Relaxed structures from a DFT study of an O vacancy in amorphous In-Ga-Zn oxide (In:Ga:Zn = 2:1:1)

They can include metastable forms and reference structures, such as a clean host or a free molecule. Learned potentials proposed many of the starting structures, and made any amorphous part.

A periodic cell (Ga18In36O98Zn18), relaxed in HSE06:
170
Lattice="12.9428 0 0 0 12.9428 0 0 0 12.9428" pbc="T T T"
O 8.733 11.637 0.039
O 1.799 2.638 0.137
O 9.189 3.991 0.137
O 6.987 8.891 0.193
In 12.442 9.265 0.485
O 2.416 12.506 0.496
O 10.055 0.975 0.634
O 9.963 8.68 0.709
In 3.613 1.345 0.841
O 12.21 2.953 0.839
Zn 5.497 10.08 0.795
In 1.338 6.376 0.909
Zn 6.994 7.131 0.894
Zn 8.499 9.939 0.942
In 4.934 4.933 1.117
O 3.672 9.502 1.276
O 11.239 11.264 1.263
O 6.083 11.772 1.43
O 12.423 7.628 1.813
Zn 2.573 11.118 1.842
Ga 0.886 2.897 1.866
Ga 8.744 4.563 1.888
Zn 9.4 12.378 1.941
In 7.064 2.068 2.032
O 10.734 5.182 2.054
O 5.476 6.856 2.096
O 0.811 10.179 2.099
In 10.796 2.117 2.153
O 6.748 4.207 2.212
O 0.989 4.72 2.211
O 8.315 6.384 2.201
In 10.308 7.252 2.223
O 5.058 1.746 2.403
Ga 12.434 11.478 2.612
O 2.356 2.008 2.654
O 8.986 2.937 2.775
O 3.719 4.716 2.761
O 2.23 7.093 2.797
O 8.451 10.655 2.837
O 7.803 0.335 2.945
In 4.09 8.161 3.019
Ga 6.778 11.614 3.106
O 0.332 0.031 3.175
Zn 12.143 4.678 3.308
O 10.55 0.406 3.406
O 12.409 2.725 3.42
O 5.448 9.815 3.449
O 3.091 12.101 3.435
In 0.702 8.527 3.489
Ga 2.096 5.326 3.604
In 6.486 5.827 3.677
Ga 2.014 0.575 3.767
In 4.246 3.055 3.815
O 11.666 10.559 4.004
O 10.149 7.831 4.258
In 9.611 10.057 4.512
O 0.304 5.61 4.577
O 2.864 9.202 4.639
In 8.881 0.945 4.651
O 5.078 7.146 4.711
In 12.151 1.008 4.779
In 4.161 10.966 4.827
O 6.061 12.074 4.787
Zn 6.18 8.734 4.942
O 5.515 4.41 5.042
O 2.716 4.404 5.093
Zn 11.911 7.525 5.066
O 7.933 5.575 5.23
O 7.32 2.24 5.301
O 1.323 1.383 5.351
O 4.104 1.776 5.427
Zn 5.846 0.956 5.53
O 7.948 9.16 5.47
O 8.818 11.942 5.615
Zn 8.791 7.319 5.691
Ga 12.417 10.517 5.731
O 10.448 1.693 5.812
Ga 7.119 3.986 5.909
O 12.62 12.295 6.114
In 4.182 5.759 6.172
Ga 2.274 8.611 6.296
Ga 0.665 5.676 6.397
O 2.228 6.757 6.422
O 5.407 9.903 6.393
O 10.808 9.886 6.36
O 3.104 11.901 6.385
In 2.518 2.799 6.465
In 7.159 11.024 6.626
O 0.711 9.533 6.721
Zn 1.421 12.78 6.665
O 12.138 6.748 6.807
Zn 10.117 11.514 7.086
O 5.934 12.893 7.401
O 0.909 4.191 7.503
O 5.314 6.943 7.532
Ga 9.988 1.673 7.578
O 3.7 4.194 7.632
O 6.874 4.342 7.73
O 8.79 7.544 7.656
Ga 4.077 12.728 7.693
O 2.68 1.147 7.924
Zn 12.51 8.32 7.865
Ga 5.045 8.776 7.862
O 3.216 9.01 7.855
O 8.196 1.773 8.081
O 10.434 0.021 8.227
O 10.436 3.291 8.245
O 8.615 10.766 8.227
In 7.185 6.42 8.368
Zn 5.227 3.639 8.677
Ga 9.058 9.052 8.774
Ga 6.824 0.85 8.852
Zn 8.546 3.613 8.898
Zn 2.297 4.802 8.855
Zn 10.492 6.514 8.884
O 6.459 9.178 8.898
O 0.002 1.66 8.995
O 10.882 8.577 8.969
O 3.884 11.549 9.04
In 12.221 3.737 9.134
In 2.118 10.287 9.095
O 0.353 11.407 9.172
O 5.427 1.863 9.439
O 8.912 5.495 9.392
Ga 1.782 1.492 9.51
O 12.2 5.795 9.469
O 0.77 8.587 9.498
In 11.905 0.011 9.691
Zn 9.069 12.18 9.803
O 1.627 3.196 10.279
O 6.638 6.717 10.333
In 12.174 9.863 10.267
O 7.306 12.77 10.293
O 2.425 5.913 10.358
O 4.673 4.24 10.505
O 10.684 11.262 10.519
O 8.697 8.816 10.643
O 2.3 0.343 10.793
O 10.076 0.76 10.824
O 7.735 3.316 10.761
In 0.522 6.861 10.781
In 6.53 8.992 10.953
In 4.139 12.098 10.989
O 11.42 3.402 11.14
In 4.715 6.227 11.101
O 4.53 8.238 11.233
O 2.558 10.669 11.215
In 8.018 5.347 11.366
In 5.817 2.52 11.456
O 11.725 8.292 11.623
O 12.7 0.334 11.752
In 2.799 4.082 11.782
Ga 9.911 8.094 11.846
O 5.646 10.817 11.771
In 0.064 2.355 11.928
In 9.171 2.172 11.978
Ga 1.306 12.117 11.961
O 9.723 6.309 12.107
O 0.028 10.748 12.094
O 4.934 0.628 12.167
In 3.021 8.995 12.306
O 0.171 5.47 12.377
In 10.78 12.281 12.403
In 6.873 12.484 12.478
O 6.335 5.675 12.649
O 1.282 8.033 12.575
In 11.172 4.826 12.746
O 7.285 1.641 12.911
O 4.445 3.175 12.939
O 3.296 5.792 12.928

A periodic cell (Ga18In36O98Zn18), relaxed in r2SCAN:
170
Lattice="12.9428 0 0 0 12.9428 0 0 0 12.9428" pbc="T T T"
O 4.451 3.173 0.027
O 8.774 11.615 0.012
O 1.821 2.607 0.223
O 9.172 3.996 0.152
O 6.992 8.876 0.172
In 12.436 9.303 0.484
O 2.401 12.496 0.532
O 10.08 0.971 0.608
O 9.991 8.708 0.699
Zn 5.495 10.075 0.751
In 3.609 1.32 0.875
O 12.225 2.96 0.87
In 1.323 6.385 0.92
Zn 7.005 7.125 0.89
Zn 8.489 9.925 0.925
In 4.934 4.943 1.129
O 11.308 11.26 1.196
O 3.679 9.507 1.268
O 6.087 11.757 1.404
O 12.435 7.623 1.809
Ga 0.897 2.867 1.943
Ga 8.734 4.548 1.91
Zn 2.591 11.123 1.881
Zn 9.389 12.366 1.909
In 7.058 2.051 2.032
O 10.733 5.163 2.07
O 5.484 6.871 2.096
O 0.831 10.185 2.084
In 10.805 2.098 2.161
O 6.749 4.199 2.227
O 0.982 4.713 2.241
O 8.309 6.382 2.204
In 10.306 7.245 2.201
O 5.055 1.72 2.424
Ga 12.448 11.508 2.597
O 2.354 1.995 2.784
O 8.987 2.91 2.795
O 3.728 4.743 2.792
O 2.218 7.098 2.812
O 8.436 10.626 2.804
O 7.798 0.294 2.916
In 4.088 8.178 3.014
Ga 6.741 11.564 3.098
O 0.382 0.009 3.234
Zn 12.134 4.665 3.324
O 10.565 0.349 3.372
O 12.42 2.712 3.456
In 0.69 8.543 3.49
O 5.461 9.832 3.462
O 3.129 12.102 3.463
Ga 2.095 5.332 3.62
In 6.468 5.823 3.694
In 4.199 3.035 3.822
Ga 2.056 0.549 3.943
O 11.638 10.475 3.894
O 10.148 7.786 4.25
In 9.588 10.024 4.482
In 8.869 0.927 4.619
O 0.247 5.651 4.598
O 2.855 9.199 4.639
O 5.053 7.147 4.725
In 12.146 0.969 4.805
O 6.069 12.072 4.795
Zn 6.178 8.72 4.946
In 4.142 10.97 4.893
Zn 11.899 7.441 5.048
O 2.656 4.369 5.108
O 5.485 4.384 5.061
O 7.288 2.224 5.272
O 7.919 5.555 5.251
O 4.022 1.687 5.394
Zn 5.814 0.954 5.507
O 1.255 1.253 5.529
O 7.94 9.131 5.478
Ga 12.403 10.406 5.614
O 8.856 11.919 5.583
Zn 8.794 7.296 5.681
O 10.422 1.727 5.771
Ga 7.1 3.958 5.92
O 12.427 12.184 6.075
In 4.166 5.737 6.185
Ga 2.287 8.596 6.302
O 10.807 9.796 6.318
Ga 0.643 5.668 6.424
O 2.21 6.743 6.427
O 5.408 9.907 6.394
O 2.985 11.899 6.433
In 2.461 2.746 6.5
In 7.174 11.048 6.62
O 0.723 9.534 6.696
O 12.101 6.737 6.836
Zn 10.232 11.518 7.003
Zn 1.175 12.54 6.969
O 5.915 12.913 7.372
Ga 9.976 1.689 7.541
O 0.895 4.198 7.539
O 5.316 6.927 7.545
O 3.685 4.184 7.639
O 8.837 7.515 7.644
O 6.859 4.317 7.745
Ga 4.034 12.77 7.669
Zn 12.464 8.379 7.797
Ga 5.078 8.767 7.858
O 3.243 8.978 7.856
O 2.81 1.254 8.024
O 8.185 1.774 8.057
O 10.447 0.036 8.178
O 10.428 3.296 8.246
O 8.677 10.79 8.183
In 7.201 6.405 8.362
Zn 5.201 3.61 8.685
Ga 9.044 9.061 8.74
Ga 6.816 0.84 8.834
Zn 10.495 6.514 8.808
O 6.546 9.155 8.846
O 0.621 11.735 8.818
O 0.042 1.702 8.931
Zn 8.537 3.607 8.895
Zn 2.302 4.833 8.853
O 10.883 8.592 8.95
O 3.976 11.543 9.008
In 2.18 10.327 9.055
In 12.215 3.745 9.158
O 8.927 5.49 9.395
Ga 1.803 1.508 9.538
O 5.442 1.855 9.469
O 12.178 5.81 9.492
O 0.77 8.672 9.46
In 11.949 0.049 9.625
Zn 9.096 12.203 9.709
O 2.426 5.943 10.344
O 6.652 6.731 10.337
In 12.156 9.817 10.254
O 7.323 12.74 10.26
O 1.563 3.204 10.359
O 10.776 11.297 10.406
O 4.654 4.232 10.512
O 8.725 8.846 10.629
O 7.748 3.315 10.749
O 2.355 0.398 10.847
O 10.083 0.743 10.777
In 0.52 6.877 10.78
In 6.551 8.987 10.927
In 4.192 12.134 10.95
In 4.705 6.239 11.084
O 11.367 3.37 11.172
O 4.518 8.266 11.164
O 2.582 10.711 11.184
In 8.028 5.344 11.379
In 5.834 2.526 11.48
O 11.733 8.269 11.624
O 12.729 0.343 11.705
O 5.671 10.809 11.748
In 2.797 4.076 11.822
Ga 9.909 8.093 11.841
In 9.22 2.193 11.947
In 0.085 2.373 11.961
O 0.064 10.747 12.005
Ga 1.345 12.137 11.962
O 4.961 0.625 12.198
O 9.718 6.32 12.154
In 3.019 9.02 12.283
O 0.193 5.436 12.371
In 10.804 12.292 12.35
In 6.908 12.484 12.459
O 6.327 5.674 12.647
O 1.276 8.045 12.561
In 11.175 4.823 12.774
O 7.323 1.641 12.905
O 3.292 5.812 12.936

A periodic cell (Ga18In36O98Zn18), relaxed in HSE06:
170
Lattice="12.9428 0 0 0 12.9428 0 0 0 12.9428" pbc="T T T"
O 4.462 3.166 0.013
O 8.769 11.63 0.027
O 9.2 3.98 0.147
O 1.824 2.607 0.202
O 6.987 8.878 0.182
In 12.464 9.303 0.475
O 2.418 12.495 0.524
O 10.073 0.971 0.624
O 9.941 8.673 0.717
Zn 5.494 10.079 0.76
In 3.613 1.325 0.861
O 12.232 2.935 0.861
In 1.327 6.375 0.912
Zn 6.997 7.123 0.9
Zn 8.485 9.936 0.938
In 4.933 4.934 1.125
O 11.343 11.231 1.157
O 3.678 9.503 1.267
O 6.102 11.756 1.408
O 12.431 7.639 1.792
Ga 0.897 2.866 1.922
Ga 8.743 4.552 1.894
Zn 2.592 11.123 1.881
Zn 9.352 12.402 1.916
In 7.051 2.064 2.031
O 10.743 5.173 2.055
O 5.475 6.857 2.101
O 0.834 10.177 2.091
In 10.802 2.107 2.159
O 6.748 4.2 2.214
O 0.989 4.708 2.227
O 8.317 6.371 2.198
In 10.311 7.242 2.211
O 5.048 1.739 2.406
Ga 12.441 11.487 2.588
O 2.344 1.984 2.757
O 8.987 2.921 2.776
O 3.724 4.723 2.778
O 2.226 7.091 2.797
O 8.436 10.656 2.819
O 7.777 0.325 2.94
In 4.089 8.172 3.019
Ga 6.74 11.583 3.107
O 0.354 0.004 3.213
Zn 12.143 4.658 3.316
O 10.544 0.373 3.373
O 12.409 2.706 3.444
In 0.69 8.521 3.471
O 5.443 9.833 3.463
O 3.104 12.096 3.475
Ga 2.094 5.325 3.611
In 6.464 5.812 3.685
In 4.197 3.034 3.815
Ga 2.024 0.546 3.909
O 11.617 10.492 3.897
O 10.144 7.791 4.247
In 9.581 10.03 4.484
In 8.871 0.934 4.632
O 0.268 5.634 4.589
O 2.876 9.193 4.649
O 5.065 7.139 4.714
In 12.144 0.97 4.793
O 6.055 12.07 4.796
Zn 6.161 8.732 4.949
In 4.135 10.972 4.89
O 5.489 4.39 5.048
O 2.668 4.375 5.102
Zn 11.9 7.458 5.051
O 7.911 5.562 5.234
O 7.307 2.23 5.295
O 4.052 1.726 5.402
Zn 5.826 0.96 5.52
O 1.264 1.269 5.498
O 7.935 9.141 5.46
Ga 12.388 10.421 5.611
O 8.833 11.931 5.594
Zn 8.783 7.304 5.682
O 10.431 1.7 5.785
Ga 7.099 3.971 5.912
O 12.454 12.197 6.049
In 4.17 5.741 6.175
Ga 2.277 8.6 6.3
O 10.794 9.82 6.311
Ga 0.659 5.669 6.411
O 2.222 6.747 6.423
O 5.414 9.914 6.407
O 3.008 11.912 6.425
In 2.477 2.75 6.485
In 7.169 11.046 6.614
O 0.702 9.523 6.672
O 12.125 6.739 6.823
Zn 1.194 12.541 6.949
Zn 10.195 11.519 7.019
O 5.917 12.917 7.385
O 0.9 4.201 7.532
O 5.315 6.938 7.528
Ga 9.991 1.682 7.556
O 3.692 4.191 7.626
O 6.863 4.326 7.734
O 8.793 7.529 7.651
Ga 4.037 12.773 7.674
Zn 12.464 8.369 7.806
Ga 5.062 8.771 7.861
O 3.227 9.001 7.857
O 2.81 1.262 8.014
O 8.206 1.763 8.08
O 10.465 0.03 8.198
O 10.441 3.29 8.248
O 8.652 10.781 8.192
In 7.182 6.406 8.364
Zn 5.203 3.62 8.682
Ga 6.822 0.841 8.841
Ga 9.024 9.055 8.754
O 0.645 11.753 8.803
Zn 8.542 3.605 8.895
Zn 2.308 4.818 8.853
Zn 10.486 6.513 8.855
O 6.504 9.151 8.883
O 0.04 1.706 8.978
O 10.866 8.587 8.952
O 3.959 11.562 9.018
In 2.172 10.337 9.072
In 12.22 3.749 9.153
O 8.911 5.49 9.387
Ga 1.813 1.501 9.534
O 5.462 1.87 9.472
O 12.188 5.811 9.492
O 0.749 8.684 9.47
In 11.972 0.035 9.636
Zn 9.111 12.219 9.725
O 2.424 5.944 10.339
O 6.637 6.712 10.332
In 12.13 9.795 10.277
O 7.337 12.755 10.271
O 1.603 3.195 10.353
O 10.798 11.308 10.427
O 4.657 4.239 10.514
O 8.712 8.833 10.642
O 2.351 0.379 10.838
O 10.094 0.753 10.808
O 7.75 3.317 10.768
In 0.534 6.866 10.777
In 6.539 8.983 10.946
In 4.192 12.124 10.956
In 4.707 6.229 11.101
O 11.421 3.383 11.161
O 4.532 8.242 11.231
O 2.608 10.695 11.184
In 8.014 5.344 11.364
In 5.835 2.52 11.474
O 11.711 8.278 11.649
O 12.732 0.329 11.717
O 5.677 10.816 11.75
In 2.815 4.059 11.812
Ga 9.89 8.08 11.866
In 9.194 2.177 11.968
In 0.093 2.357 11.952
O 0.111 10.717 11.984
Ga 1.354 12.131 11.962
O 9.715 6.297 12.115
O 4.96 0.621 12.186
In 3.018 9.018 12.291
O 0.17 5.468 12.379
In 10.796 12.306 12.365
In 6.901 12.48 12.46
O 6.329 5.671 12.649
O 1.289 8.029 12.553
In 11.176 4.817 12.756
O 7.311 1.633 12.913
O 3.287 5.78 12.931
